Relaxed surfaces of AlNi5 (P2/m)

Miller indices refer to the conventional cell with roughly a = 4.2 Å, b = 2.6 Å, c = 12.3 Å, beta = 86.0°. A slab's termination, or an adsorbate's site, needn't be the most stable one. Unless it was free, the lattice is the bulk crystal's, which may come from another functional.

A (001) slab (2 Al and 10 Ni atoms, net moment 4.7 μB), relaxed in RPBE:
12
Lattice="2.6225 0 0 0 4.2862 0 0 0 24.4051" pbc="T T F"
Al 0 0.053 7.02
Ni 1.311 2.193 7.139
Ni 1.311 3.733 9.137
Ni 0 1.59 9.163
Ni 1.311 0.926 11.184
Ni 0 3.072 11.197
Ni 0 0.262 13.208
Ni 1.311 2.409 13.222
Ni 0 1.744 15.242
Ni 1.311 3.888 15.268
Ni 1.311 1.142 17.267
Al 0 3.281 17.386

A (001) slab with C added as an adsorbate (4 Al, 1 C and 20 Ni atoms, net moment 9.2 μB), relaxed in RPBE with the first 16 atoms held:
25
Lattice="2.6225 4.2862 0 -2.6225 4.2862 0 0 0 24.4051" pbc="T T F"
Al 0 0.053 5.77
Al 0 4.34 5.77
Ni -1.311 2.193 5.889
Ni 1.311 2.193 5.889
Ni 0 1.59 7.913
Ni -1.311 3.733 7.887
Ni 1.311 3.733 7.887
Ni 0 5.876 7.913
Ni 0 3.072 9.947
Ni -1.311 5.212 9.934
Ni 1.311 5.212 9.934
Ni 0 7.359 9.947
Ni 0 0.262 11.958
Ni -1.311 2.409 11.972
Ni 1.311 2.409 11.972
Ni 0 4.548 11.958
Ni 0 1.737 13.987
Ni -1.301 3.909 14.018
Ni 1.301 3.909 14.018
Ni 0 6.051 13.988
Al 0 3.153 16.061
Ni -1.217 5.366 16.13
Ni 1.217 5.366 16.13
Al 0 7.575 16.068
C 0 1.026 17.172

A (001) slab with O added as an adsorbate (4 Al, 20 Ni and 1 O atoms, net moment 9.9 μB), relaxed in RPBE with the first 16 atoms held:
25
Lattice="2.6225 4.2862 0 -2.6225 4.2862 0 0 0 24.4051" pbc="T T F"
Al 0 0.053 5.77
Al 0 4.34 5.77
Ni -1.311 2.193 5.889
Ni 1.311 2.193 5.889
Ni 0 1.59 7.913
Ni -1.311 3.733 7.887
Ni 1.311 3.733 7.887
Ni 0 5.876 7.913
Ni 0 3.072 9.947
Ni -1.311 5.212 9.934
Ni 1.311 5.212 9.934
Ni 0 7.359 9.947
Ni 0 0.262 11.958
Ni -1.311 2.409 11.972
Ni 1.311 2.409 11.972
Ni 0 4.548 11.958
Ni -0.02 1.762 13.982
Ni -1.311 3.891 14.029
Ni 1.311 3.892 14.04
Ni 0.02 6.048 13.982
Ni -1.311 5.458 15.896
Ni 1.311 5.299 16.056
Al 0.01 3.268 16.203
Al -0.01 7.554 16.203
O -1.311 2.66 17.265
